Relaxed structures from a DFT study of one CH4 molecule in hydrogenated amorphous carbon (a-C:H) with 36% H (modelled as C96H54)

They can include metastable forms, forms that only their symmetry keeps from distorting, and reference structures, such as a clean host or a free molecule. Many lattices were held, and may come from another functional. Learned potentials proposed many of the starting structures, and made any amorphous part.

A cell of the film with one added CH4 (97 C and 58 H atoms), relaxed in r2SCAN+rVV10:
155
Lattice="10.7473 0.3536 -0.4012 0.3643 10.5451 0.0131 -0.4098 0.0125 10.3852" pbc="T T T"
C 3.963 3.326 -0.135
C 10.046 5.818 -0.06
H 1.232 2.9 0.01
C 3.454 7.854 0.189
C 0.486 8 0.207
C 9.821 10.343 0.188
H 5.871 2.492 0.345
C 6.476 5.493 0.26
C 7.787 5.818 0.255
C 2.888 0.355 0.384
C 8.143 8.327 0.387
H 3.947 0.594 0.475
H 3.591 2.557 0.534
H 3.988 4.246 0.461
H 1.27 4.971 0.457
H 2.283 1.237 0.563
H 10.607 1.595 0.595
H 2.674 5.964 0.73
C 10.365 8.082 0.769
C 6.723 8.737 0.779
C 5.531 6.562 0.89
C 9.776 1.032 1.041
H 8.905 1.702 1.001
C 9.318 9.12 1.009
C 9.854 6.73 1.138
C 8.34 6.94 1.053
H 2.985 10.147 1.13
H 3.324 8.165 1.23
H 6.728 9.72 1.269
H 4.721 6.064 1.432
C 6.26 7.611 1.784
H 4.238 1.354 2.247
C 7.582 7.109 2.311
C 8.939 9.339 2.448
C 10.054 0.8 2.548
C 10.38 6.301 2.485
H 1.642 1.88 2.715
H 3.603 3.682 2.726
H 0.446 5.226 2.829
H 4.938 9.073 2.779
H 7.49 6.191 2.902
H 9.881 1.773 3.024
C 5.591 8.226 3.028
H 5.892 2.803 3.161
H 10.659 3.876 3.217
C 8.093 8.246 3.176
C 9.385 10.391 3.155
C 1.798 0.951 3.276
C 4.423 1.234 3.316
C 0.757 0.106 3.364
H 5.144 0.416 3.423
H 4.509 5.795 3.355
H 8.114 3.797 3.469
H 7.842 2.022 3.588
H 4.976 7.516 3.591
C 4.013 3.663 3.745
C 10.066 6.724 3.742
C 5.056 2.535 3.82
C 6.791 8.665 3.85
H 1.254 9.715 3.927
C 4.719 4.954 4.003
C 3.102 0.896 4.065
H 1.926 3.336 4.136
C 10.15 3.942 4.169
C 9.117 7.775 4.173
C 8.805 3.92 4.294
C 7.743 1.382 4.448
C 8.697 10.73 4.433
H 3.542 10.434 4.519
C 2.845 3.328 4.732
C 5.635 5.027 4.97
H 6.217 5.934 5.138
C 6.872 9.204 5.059
C 3.001 1.896 5.27
C 5.518 2.468 5.281
H 2.322 5.29 5.258
C 0.013 5.816 5.312
C 9.256 8.515 5.302
H 0.88 1.474 5.421
C 8.257 9.656 5.505
C 6.814 1.659 5.553
C 8.42 4.202 5.668
H 6.006 9.393 5.693
H 6.436 0.686 5.806
C -0.029 4.293 5.781
C 2.545 4.375 5.817
H 0.498 8.863 5.788
C 5.807 3.877 5.907
C 10.621 8.502 5.961
C 1.757 1.518 6.074
C 4.337 1.84 6.1
C 0.371 6.726 6.233
H 4.529 0.774 6.297
C 9.539 4.577 6.337
H 10.148 10.81 6.325
H 1.886 0.515 6.516
C 7.241 3.793 6.518
C 1.275 3.975 6.576
H 3.73 5.863 6.72
C 7.443 2.274 6.904
C 3.524 4.821 6.95
H 5.341 6.654 7.124
C 8.264 10.099 7.052
C 1.572 2.528 7.155
C 4.831 4.045 7.161
H 7.462 5.757 7.234
C 9.233 0.327 7.26
C 8.934 1.842 7.342
C 4.308 2.6 7.46
C 0.842 6.307 7.478
H 8.352 9.124 7.542
C 9.901 2.733 7.67
C 7.233 4.772 7.667
C 9.693 4.265 7.812
C 1.229 4.936 7.787
C 7.127 10.769 7.843
C 6.538 1.558 7.948
C 0.061 8.438 7.869
C 2.881 2.487 8.01
C 5.778 4.821 8.203
C 5.422 6.311 8.162
C 10.431 9.897 8.168
C 0.605 2.131 8.319
C 2.667 4.851 8.291
H 2.846 1.471 8.428
C 0.636 7.243 8.431
H 6.499 10.093 8.407
H 0.805 1.088 8.586
C 5.207 2.033 8.599
C 8.381 4.45 8.632
H 6.287 6.848 8.558
H 4.762 1.088 8.941
C 0.281 4.423 8.89
H 8.196 3.44 9.02
C 4.245 6.641 8.994
C 2.59 3.483 9.089
C 3.069 6.017 9.105
H 5.909 8.594 9.055
C 1.06 3.181 9.358
C 5.835 4.306 9.665
H 7.887 8.291 9.687
C 10.615 9.826 9.695
H 6.805 3.844 9.763
C 8.485 5.328 9.839
H 2.653 10.551 9.773
C 5.019 3.031 9.869
C 0.789 6.893 9.858
H 2.714 8.666 9.913
H 4.758 9.61 9.886
H 8.607 10.656 9.893
C 5.355 8.704 9.988
C 0.187 5.41 10.086
C 2.266 6.636 10.233
C 4.46 7.502 10.186
H 0.731 10.097 10.35

A cell of the film with one added CH4 (97 C and 58 H atoms), relaxed in r2SCAN+rVV10:
155
Lattice="10.7473 0.3536 -0.4012 0.3643 10.5451 0.0131 -0.4098 0.0125 10.3852" pbc="T T T"
C 9.895 5.78 -0.095
H 1.091 2.839 -0.03
C 3.286 7.899 0.12
H 7.14 1.219 0.227
C 6.308 5.516 0.19
C 7.625 5.823 0.193
C 0.347 7.946 0.165
C 9.796 10.325 0.2
H 3.438 2.265 0.301
H 5.67 2.587 0.287
H 1.133 4.932 0.423
C 8.011 8.337 0.359
H 3.7 3.988 0.57
H 2.54 6.003 0.706
C 10.232 8.04 0.734
C 5.367 6.577 0.833
C 6.583 8.734 0.756
H 9.297 1.823 0.879
C 8.191 6.932 1.003
C 9.217 9.101 0.995
H 0.18 0.886 1.13
C 9.926 0.949 1.063
C 9.701 6.697 1.099
H 3.151 8.24 1.154
C 6.969 1.453 1.278
H 6.584 9.697 1.271
H 4.558 6.069 1.367
H 5.921 1.299 1.514
H 7.243 2.496 1.467
C 6.109 7.6 1.738
H 7.555 0.793 1.901
H 4.086 1.252 2.235
C 7.429 7.087 2.261
C 8.847 9.284 2.446
H 1.649 1.651 2.546
C 10.216 6.264 2.45
C 10.004 0.716 2.597
H 3.457 3.602 2.691
H 0.287 5.194 2.792
H 7.336 6.159 2.838
H 4.776 9.04 2.752
C 5.441 8.2 2.989
H 9.804 1.691 3.062
H 5.76 2.759 3.147
C 7.945 8.209 3.145
C 1.751 0.812 3.244
H 10.508 3.837 3.177
C 9.31 10.315 3.177
C 4.313 1.162 3.306
H 4.357 5.73 3.293
H 5.053 0.363 3.41
H 7.958 3.775 3.429
C 0.68 0.035 3.469
H 4.838 7.475 3.545
H 7.802 2 3.633
C 3.868 3.598 3.708
C 9.9 6.675 3.711
C 4.922 2.48 3.793
C 6.64 8.64 3.811
C 4.569 4.896 3.95
C 3.016 0.815 4.072
H 1.784 3.251 4.098
C 9.998 3.898 4.129
C 8.946 7.716 4.152
H 1.149 9.751 4.184
C 8.652 3.889 4.254
C 8.581 10.669 4.435
C 7.642 1.331 4.456
H 3.477 10.371 4.561
C 2.702 3.265 4.697
C 5.485 4.98 4.915
C 10.605 6.121 4.873
C 6.714 9.169 5.026
H 6.066 5.89 5.076
C 2.873 1.84 5.249
H 2.164 5.231 5.205
C 5.381 2.422 5.254
C 10.568 4.598 5.344
C 9.079 8.446 5.289
H 0.75 1.424 5.377
C 6.681 1.615 5.536
C 8.096 9.6 5.491
C 8.269 4.164 5.63
H 5.843 9.354 5.654
H 6.3 0.644 5.789
C 2.391 4.324 5.775
H 0.308 8.817 5.751
C 5.658 3.839 5.865
C 10.448 8.447 5.93
C 1.618 1.467 6.04
C 4.201 1.801 6.082
C 0.212 6.678 6.195
H 4.395 0.74 6.298
C 9.389 4.529 6.301
H 9.982 10.767 6.304
H 1.738 0.466 6.491
C 7.088 3.764 6.481
C 1.124 3.928 6.539
H 3.559 5.834 6.671
C 7.293 2.244 6.883
C 3.366 4.79 6.906
C 8.101 10.059 7.042
C 1.419 2.481 7.115
C 4.677 4.026 7.112
H 5.16 6.667 7.053
H 7.322 5.738 7.176
C 8.778 1.802 7.324
C 9.439 10.828 7.256
C 4.157 2.576 7.426
C 0.685 6.259 7.439
C 10.646 8.74 7.431
H 8.183 9.088 7.542
C 9.746 2.692 7.643
C 7.077 4.761 7.618
C 9.536 4.225 7.778
C 1.077 4.893 7.752
C 6.97 10.749 7.832
C 6.385 1.541 7.928
C 2.725 2.453 7.968
C 5.617 4.832 8.139
C 5.258 6.327 8.091
C 10.283 9.845 8.136
C 0.451 2.086 8.28
C 2.517 4.822 8.262
H 2.695 1.437 8.4
C 0.477 7.194 8.39
H 6.344 10.084 8.408
H 6.127 6.869 8.474
H 0.656 1.043 8.553
C 5.054 2.032 8.575
C 8.218 4.428 8.59
H 4.609 1.095 8.942
C 0.126 4.379 8.857
C 4.088 6.655 8.939
C 2.42 3.443 9.046
H 8.016 3.423 8.983
H 5.729 8.665 9.026
C 2.924 6.006 9.07
C 0.903 3.135 9.318
C 5.638 4.336 9.6
H 6.599 3.851 9.709
H 7.753 8.317 9.658
C 10.526 9.766 9.657
C 4.825 3.061 9.806
C 8.327 5.311 9.793
C 0.638 6.847 9.815
H 2.558 8.717 9.829
H 4.593 9.655 9.929
H 8.597 10.719 9.933
C 5.196 8.74 9.974
C 0.043 5.366 10.054
C 4.298 7.532 10.134
C 3.354 3.21 10.196
C 2.116 6.647 10.189
H 0.693 9.994 10.268

A cell of the film with one added CH4 (97 C and 58 H atoms), relaxed in r2SCAN+rVV10:
155
Lattice="10.3163 0.1272 0.0438 0.1271 10.4999 -0.0639 0.0438 -0.0637 10.2282" pbc="T T T"
C 4.462 6.595 0.023
C 3.79 0.314 0.086
C 6.37 8.511 0.086
C 8.231 10.036 0.131
C 5.032 4.098 0.246
C 9.698 10.377 0.233
H 9.637 0.952 0.443
H 6.405 1.625 0.541
H 3.887 7.398 0.49
C 0.98 8.384 0.74
H 8.824 2.924 0.907
C 2.28 9.184 0.851
C 4.748 0.362 1.031
H 3.823 2.563 0.958
C 4.48 5.414 0.971
C 8.82 6.753 1.042
C 7.798 5.578 1.211
C 5.62 1.6 1.295
C 4.809 2.922 1.27
C 2.981 5.206 1.302
C 10.182 6.307 1.409
C 6.547 6.436 1.43
C 0.975 6.954 1.391
H 0.269 1.727 1.51
C 10.226 9.568 1.456
H 7.247 3.021 1.642
C 6.494 9 1.559
C 7.786 9.936 1.592
H 0.283 4.079 1.694
C 5.153 9.667 1.809
C 8.31 3.088 1.86
C 5.346 5.833 2.075
C 2.182 6.376 2.076
C 10.037 5.032 2.198
C 8.441 7.656 2.195
C 8.921 9.061 2.159
C 2.734 9.534 2.203
H 2.331 3.272 2.319
C 8.482 4.582 2.293
H 2.887 7.183 2.263
C 6.928 7.684 2.256
C 3.048 4.095 2.445
H 4.848 6.726 2.435
C 10.244 1.488 2.528
C 4.127 9.139 2.491
C 7.588 0.68 2.627
C 6.253 1.349 2.626
C 4.46 3.532 2.647
C 0.467 10.377 2.602
C 8.706 1.868 2.78
C 1.874 10.107 3.047
H 8.818 7.185 3.104
H 0.504 1.941 3.204
C 5.269 4.823 3.23
H 4.307 8.302 3.161
H 8.987 9.294 3.216
H 6.567 7.606 3.292
C 0.343 5.215 3.522
C 1.755 5.812 3.481
H 7.676 0.175 3.592
H 10.234 10.219 3.552
C 5.589 1.625 3.766
C 4.429 2.513 3.761
C 7.988 4.697 3.784
C 2.83 4.804 3.802
H 4.046 6.538 3.847
H 10.039 6.15 3.966
C 4.188 5.497 4.139
H 8.178 5.724 4.074
H 6.408 3.37 4.229
C 6.466 4.447 4.189
H 1.771 6.645 4.188
C 8.658 2.244 4.308
C 0.118 4.022 4.372
C 2.289 10.29 4.489
H 3.208 0.108 4.559
C 8.965 3.765 4.609
H 9.491 1.671 4.746
C 3.55 2.645 4.775
C 1.115 3.341 4.939
C 2.545 3.764 4.878
H 6.323 0.106 5.035
H 1.572 0.585 5.026
C 6.208 1.189 5.072
H 4.172 8.412 5.196
H 8.882 8.726 5.201
C 7.492 1.946 5.291
C 2.158 9.025 5.289
H 9.117 6.566 5.395
H 0.9 2.463 5.546
C 4.747 5.528 5.531
H 7.275 9.402 5.51
H 3.589 1.967 5.625
C 5.956 4.923 5.615
C 3.178 8.19 5.59
H 1.163 8.782 5.671
H 5.553 1.406 5.921
H 2.751 4.24 5.856
C 8.088 8.823 5.949
C 8.257 6.413 6.037
C 8.701 3.826 6.121
C 7.657 2.744 6.347
C 7.593 7.492 6.416
H 1.034 5.48 6.472
H 9.627 3.565 6.642
C 3.094 7.108 6.556
C 4.004 6.078 6.665
C 8.144 5.132 6.765
C 6.621 4.73 6.993
H 8.599 10.534 7.247
C 0.918 6.23 7.25
H 5.705 8.005 7.328
C 8.545 9.439 7.267
C 6.808 3.272 7.385
C 1.92 7.169 7.466
H 9.533 9.046 7.519
C 6.713 7.706 7.646
H 0.555 1.206 7.763
H 4.013 4.287 7.802
H 1.423 2.766 7.9
C 4.275 5.349 7.969
H 2.536 10.026 7.977
C 8.909 5.474 8.06
C 10.078 6.427 8.057
C 7.457 8.952 8.244
C 5.87 5.298 8.255
H 3.801 8.864 8.259
H 6.728 9.773 8.3
C 0.849 2.011 8.442
H 9.318 4.532 8.449
C 1.818 8.094 8.525
C 2.822 9.194 8.644
C 6.647 3.039 8.691
C 6.589 6.553 8.715
H 10.262 2.596 8.9
H 6.959 2.1 9.139
C 7.966 6.06 9.114
C 10.003 7.319 9.126
H 1.449 1.6 9.258
C 3.603 5.788 9.26
C 6.281 4.268 9.502
H 1.951 4.407 9.542
C 0.793 7.958 9.474
H 10.303 10.107 9.549
H 3.747 1.089 9.613
H 4.335 3.764 9.73
C 7.817 8.639 9.692
C 8.686 7.262 9.838
H 5.736 9.111 9.775
H 7.612 0.255 9.871
H 8.419 4.128 9.924
C 2.675 5.086 9.99
C 2.999 9.668 10.04
C 7.656 4.889 10.063
C 5.986 6.991 10.148

A cell of the film with one added CH4 (97 C and 58 H atoms), relaxed in r2SCAN+rVV10:
155
Lattice="10.3163 0.1272 0.0438 0.1271 10.4999 -0.0639 0.0438 -0.0637 10.2282" pbc="T T T"
C 4.555 6.595 0.002
C 3.885 0.314 0.064
C 6.462 8.511 0.065
C 8.323 10.036 0.11
C 5.126 4.098 0.226
C 9.789 10.378 0.21
H 9.729 0.953 0.418
H 6.499 1.626 0.52
H 3.98 7.398 0.469
C 1.073 8.385 0.719
C 2.373 9.185 0.829
H 3.916 2.564 0.938
H 8.912 2.924 0.884
C 4.842 0.363 1.01
C 4.573 5.413 0.95
C 8.913 6.754 1.02
C 4.902 2.922 1.249
C 7.891 5.579 1.19
C 5.714 1.6 1.275
C 3.074 5.206 1.281
C 10.275 6.308 1.388
C 6.64 6.436 1.409
C 1.068 6.955 1.37
C 10.318 9.568 1.434
H 0.361 1.728 1.486
C 6.587 9.001 1.538
H 7.338 3.023 1.625
C 7.878 9.937 1.571
H 0.376 4.08 1.672
C 8.402 3.089 1.839
C 5.246 9.667 1.788
C 5.439 5.833 2.054
C 2.275 6.377 2.055
C 9.014 9.062 2.137
C 10.13 5.032 2.176
H 2.98 7.183 2.242
C 7.021 7.685 2.235
C 8.534 7.657 2.174
C 2.828 9.536 2.181
H 2.424 3.272 2.299
C 8.575 4.582 2.273
C 3.141 4.095 2.425
H 4.941 6.726 2.414
C 10.337 1.49 2.504
C 4.22 9.139 2.469
C 7.681 0.681 2.606
C 6.346 1.349 2.605
C 4.553 3.532 2.626
C 0.56 10.379 2.58
C 8.798 1.869 2.758
C 1.966 10.108 3.025
H 8.911 7.186 3.083
H 4.399 8.303 3.14
H 0.598 1.943 3.18
C 5.362 4.823 3.209
H 9.08 9.295 3.194
H 6.66 7.607 3.271
C 0.436 5.215 3.501
C 1.848 5.813 3.46
H 10.326 10.221 3.53
H 7.769 0.176 3.571
C 5.682 1.625 3.746
C 4.521 2.513 3.74
C 8.081 4.698 3.763
C 2.923 4.804 3.782
H 4.139 6.538 3.826
H 10.132 6.149 3.946
C 4.282 5.497 4.118
H 8.271 5.725 4.053
H 6.501 3.371 4.208
C 6.56 4.447 4.169
H 1.864 6.645 4.167
C 8.751 2.244 4.287
C 0.211 4.022 4.351
H 3.3 0.107 4.538
C 2.382 10.289 4.468
C 9.059 3.766 4.588
H 9.585 1.671 4.724
C 3.643 2.645 4.755
C 1.208 3.342 4.919
C 2.639 3.764 4.857
H 6.416 0.107 5.015
H 1.665 0.584 5.005
C 6.301 1.19 5.051
H 4.266 8.412 5.175
H 8.969 8.728 5.177
C 7.585 1.946 5.269
C 2.251 9.024 5.266
H 9.209 6.567 5.374
H 0.993 2.465 5.528
C 4.84 5.527 5.511
H 7.362 9.401 5.491
H 3.68 1.966 5.605
C 6.049 4.923 5.595
C 3.272 8.189 5.567
H 1.256 8.778 5.646
H 2.844 4.241 5.836
H 5.646 1.407 5.9
C 8.176 8.823 5.927
C 8.349 6.413 6.016
C 8.795 3.826 6.101
C 7.751 2.744 6.326
H 1.125 5.485 6.447
C 7.683 7.492 6.394
C 3.187 7.108 6.534
H 9.721 3.565 6.622
C 4.097 6.077 6.644
C 8.237 5.133 6.744
C 6.714 4.73 6.972
C 1.009 6.233 7.227
C 8.637 9.438 7.245
H 8.693 10.532 7.225
H 5.796 8.005 7.308
C 6.902 3.272 7.365
C 2.013 7.171 7.444
H 9.624 9.042 7.495
C 6.804 7.705 7.625
H 0.612 1.213 7.724
H 4.105 4.287 7.781
H 1.572 2.717 7.884
C 4.367 5.349 7.948
C 9.002 5.476 8.039
C 10.17 6.429 8.034
H 2.631 10.027 7.955
C 5.963 5.298 8.234
H 3.895 8.863 8.238
C 7.549 8.952 8.223
H 6.821 9.773 8.278
C 0.964 1.982 8.418
H 9.412 4.534 8.428
C 1.912 8.095 8.504
C 2.916 9.194 8.623
C 6.742 3.039 8.671
C 6.682 6.553 8.694
H 0.096 2.481 8.86
H 7.055 2.101 9.119
C 8.059 6.061 9.093
C 10.096 7.32 9.105
H 1.552 1.518 9.213
C 3.696 5.787 9.239
C 6.375 4.268 9.482
H 2.042 4.409 9.522
C 0.886 7.959 9.452
H 10.394 10.105 9.526
H 3.843 1.089 9.591
H 4.429 3.764 9.709
C 7.91 8.639 9.671
H 7.703 0.255 9.85
C 8.779 7.262 9.817
H 5.829 9.11 9.754
H 8.513 4.129 9.903
C 7.75 4.89 10.043
C 2.767 5.086 9.97
C 3.093 9.668 10.018
C 6.079 6.991 10.127

A cell of the film with one added CH4 (97 C and 58 H atoms), relaxed in r2SCAN+rVV10:
155
Lattice="10.3163 0.1272 0.0438 0.1271 10.4999 -0.0639 0.0438 -0.0637 10.2282" pbc="T T T"
C 4.337 6.558 -0.001
C 3.667 0.276 0.061
C 6.245 8.473 0.062
C 8.106 9.999 0.107
C 4.908 4.061 0.222
C 9.572 10.34 0.208
H 9.513 0.915 0.417
H 6.281 1.588 0.517
H 3.763 7.36 0.466
C 0.855 8.347 0.716
C 2.156 9.146 0.826
H 3.698 2.525 0.934
H 8.697 2.885 0.882
C 4.356 5.376 0.947
C 4.624 0.324 1.007
C 8.695 6.715 1.017
C 4.684 2.884 1.246
C 7.673 5.541 1.187
C 5.496 1.562 1.272
C 2.857 5.168 1.278
C 10.057 6.269 1.385
C 6.422 6.398 1.406
C 0.85 6.916 1.367
C 10.101 9.53 1.431
H 0.144 1.69 1.486
C 6.369 8.963 1.535
H 7.121 2.984 1.621
C 7.661 9.899 1.568
H 0.159 4.041 1.669
C 8.184 3.05 1.836
C 5.029 9.629 1.786
C 5.222 5.795 2.051
C 2.057 6.338 2.052
C 8.796 9.024 2.134
C 9.912 4.994 2.174
H 2.762 7.145 2.239
C 6.804 7.647 2.232
C 8.316 7.619 2.171
C 2.61 9.497 2.179
H 2.206 3.234 2.295
C 8.357 4.544 2.27
C 2.923 4.057 2.421
H 4.723 6.689 2.412
C 10.119 1.451 2.503
C 4.003 9.101 2.467
C 7.463 0.642 2.603
C 6.129 1.311 2.602
C 4.335 3.494 2.623
C 0.343 10.34 2.578
C 8.581 1.831 2.756
C 1.749 10.07 3.022
H 8.694 7.148 3.08
H 4.182 8.265 3.137
H 0.38 1.904 3.18
C 5.144 4.785 3.206
H 8.862 9.257 3.192
H 6.443 7.569 3.268
C 0.218 5.176 3.498
C 1.63 5.774 3.457
H 10.109 10.181 3.527
H 7.551 0.137 3.569
C 5.464 1.587 3.743
C 4.304 2.475 3.737
C 7.863 4.659 3.76
C 2.705 4.766 3.779
H 3.921 6.5 3.823
H 9.914 6.111 3.943
C 4.064 5.459 4.115
H 8.053 5.686 4.05
H 6.283 3.333 4.206
C 6.342 4.409 4.166
H 1.646 6.607 4.164
C 8.533 2.206 4.284
C 10.31 4.111 4.392
H 3.082 0.07 4.536
C 2.164 10.251 4.465
C 8.841 3.727 4.585
H 9.367 1.633 4.722
C 3.426 2.607 4.751
C 0.991 3.304 4.917
C 2.421 3.726 4.854
H 6.197 0.068 5.013
H 1.446 0.546 5.002
C 6.083 1.152 5.048
H 4.049 8.375 5.173
H 8.761 8.687 5.179
C 7.367 1.908 5.267
C 2.033 8.986 5.264
H 8.993 6.527 5.372
H 0.775 2.426 5.525
C 4.623 5.49 5.507
H 7.153 9.362 5.482
H 3.465 1.929 5.601
C 5.831 4.885 5.592
C 3.054 8.152 5.565
H 1.038 8.741 5.644
H 2.627 4.203 5.833
H 5.428 1.369 5.897
C 7.965 8.785 5.924
C 8.133 6.375 6.013
C 8.576 3.788 6.098
C 7.532 2.706 6.323
H 0.909 5.443 6.447
C 7.469 7.455 6.392
C 2.969 7.07 6.531
H 9.502 3.527 6.619
C 3.88 6.04 6.641
C 8.019 5.094 6.742
C 6.496 4.692 6.969
C 0.792 6.193 7.225
C 8.419 9.404 7.242
H 8.47 10.499 7.221
H 5.58 7.967 7.303
C 6.683 3.235 7.361
C 1.796 7.132 7.441
H 9.408 9.015 7.496
C 6.589 7.668 7.622
H 0.391 1.19 7.791
H 3.889 4.25 7.778
H 1.379 2.683 7.873
C 4.15 5.312 7.945
C 8.784 5.437 8.036
C 9.953 6.389 8.033
H 2.41 9.99 7.954
C 5.745 5.26 8.231
H 3.675 8.828 8.232
C 7.331 8.915 8.22
H 6.602 9.735 8.276
C 0.767 1.982 8.446
H 9.193 4.495 8.425
C 1.693 8.057 8.501
C 2.697 9.157 8.619
C 6.522 3.001 8.667
C 6.464 6.515 8.691
H 10.233 2.642 8.923
H 6.835 2.063 9.115
C 7.841 6.023 9.09
C 9.878 7.281 9.102
H 1.359 1.54 9.25
C 3.479 5.75 9.236
C 0.668 7.921 9.449
C 6.157 4.23 9.479
H 1.828 4.369 9.517
H 10.178 10.069 9.524
H 3.626 1.05 9.588
H 4.211 3.726 9.706
C 7.692 8.601 9.668
H 7.486 0.217 9.847
C 8.561 7.224 9.814
H 5.611 9.073 9.752
H 8.294 4.09 9.9
C 7.532 4.852 10.04
C 2.551 5.048 9.966
C 2.875 9.63 10.015
C 5.862 6.954 10.124

A cell of the film with one added CH4 (97 C and 58 H atoms), relaxed in r2SCAN+rVV10:
155
Lattice="10.3163 0.1272 0.0438 0.1271 10.4999 -0.0639 0.0438 -0.0637 10.2282" pbc="T T T"
C 4.539 6.618 0.017
C 6.457 8.532 0.084
C 8.326 10.041 0.137
C 3.76 0.365 0.189
C 5.116 4.121 0.234
C 9.79 10.388 0.25
H 9.725 0.964 0.458
H 6.427 1.613 0.477
H 3.961 7.419 0.482
C 1.04 8.379 0.773
H 3.894 2.607 0.945
H 8.948 2.951 0.911
C 2.332 9.17 0.898
C 4.558 5.435 0.964
C 4.782 0.384 1.061
C 8.895 6.762 1.059
C 7.872 5.593 1.221
C 5.677 1.616 1.268
C 4.886 2.949 1.252
C 3.058 5.223 1.295
C 10.253 6.309 1.425
C 6.621 6.457 1.432
C 1.042 6.958 1.411
H 0.375 1.723 1.521
C 10.3 9.576 1.481
H 7.351 3.017 1.605
C 6.569 9.022 1.558
C 7.867 9.954 1.592
H 0.36 4.084 1.703
C 5.223 9.68 1.812
C 8.407 3.101 1.852
C 5.42 5.856 2.07
C 2.258 6.387 2.078
C 10.113 5.037 2.207
C 8.513 7.672 2.207
C 8.991 9.078 2.173
C 2.803 9.521 2.245
H 2.415 3.289 2.312
C 8.559 4.592 2.299
H 2.96 7.197 2.26
C 7.001 7.705 2.257
C 3.129 4.115 2.437
H 4.917 6.747 2.428
C 10.337 1.497 2.538
C 4.207 9.144 2.509
C 7.672 0.707 2.61
C 6.344 1.384 2.579
C 4.541 3.558 2.63
C 0.544 10.383 2.629
C 8.799 1.885 2.776
H 8.885 7.204 3.12
C 1.946 10.106 3.084
H 0.596 1.951 3.215
C 5.349 4.846 3.224
H 4.408 8.309 3.176
H 9.046 9.315 3.23
H 6.633 7.629 3.292
C 0.426 5.226 3.527
C 1.837 5.824 3.482
H 7.731 0.21 3.582
H 10.299 10.236 3.575
C 5.684 1.666 3.714
C 4.511 2.533 3.726
C 8.071 4.711 3.786
C 2.912 4.817 3.798
H 4.12 6.555 3.844
H 10.121 6.16 3.971
C 4.267 5.515 4.136
H 8.261 5.739 4.071
H 6.481 3.394 4.227
C 6.546 4.47 4.188
H 1.854 6.657 4.19
C 8.751 2.266 4.304
C 0.206 4.039 4.38
C 2.361 10.306 4.522
H 3.281 0.119 4.585
C 9.055 3.785 4.612
H 9.58 1.691 4.745
C 3.631 2.649 4.74
C 1.203 3.36 4.949
C 2.634 3.772 4.869
H 1.647 0.609 5.049
C 6.288 1.263 5.02
H 6.353 0.174 5.057
H 4.225 8.404 5.183
H 8.93 8.764 5.176
C 7.58 1.983 5.27
C 2.226 9.051 5.334
H 9.201 6.593 5.39
C 4.824 5.548 5.53
H 3.665 1.954 5.575
H 0.988 2.488 5.569
C 6.035 4.947 5.613
C 3.241 8.201 5.609
H 7.346 9.46 5.569
H 1.239 8.828 5.746
H 5.615 1.573 5.805
H 2.859 4.237 5.848
C 8.343 6.438 6.035
C 8.165 8.852 5.955
C 8.789 3.847 6.123
C 7.742 2.768 6.338
C 7.67 7.514 6.41
H 1.119 5.496 6.486
H 9.714 3.588 6.649
C 3.17 7.124 6.578
C 4.084 6.095 6.669
H 4.856 10.238 6.739
C 8.229 5.156 6.764
C 6.705 4.755 6.988
C 0.999 6.24 7.27
C 8.682 9.417 7.275
H 8.767 10.511 7.282
C 6.896 3.3 7.381
H 5.805 8.052 7.356
H 5.989 0.817 7.471
H 4.292 1.318 7.523
C 1.999 7.178 7.496
H 9.665 8.991 7.488
C 4.971 0.463 7.581
C 6.811 7.723 7.655
H 4.104 4.302 7.8
C 4.361 5.365 7.968
H 2.592 10.02 8.01
C 8.986 5.484 8.067
C 10.159 6.429 8.075
C 5.956 5.319 8.254
H 3.845 8.858 8.337
C 7.593 8.94 8.257
H 6.894 9.768 8.309
H 9.384 4.533 8.45
H 4.873 0.009 8.558
C 1.883 8.095 8.564
C 6.753 3.074 8.689
C 6.674 6.571 8.717
C 2.866 9.201 8.698
H 7.082 2.143 9.143
C 8.046 6.072 9.124
C 10.08 7.313 9.15
C 3.683 5.802 9.255
C 6.37 4.292 9.501
H 2.038 4.414 9.531
C 0.86 7.953 9.506
H 10.406 10.115 9.571
H 4.424 3.788 9.712
C 7.92 8.637 9.707
H 3.626 1.186 9.802
H 5.836 9.141 9.765
H 7.71 0.255 9.864
H 8.498 4.146 9.937
C 8.767 7.263 9.857
C 2.755 5.1 9.984
C 7.735 4.907 10.073
C 6.064 7.014 10.144
C 3.02 9.686 10.095
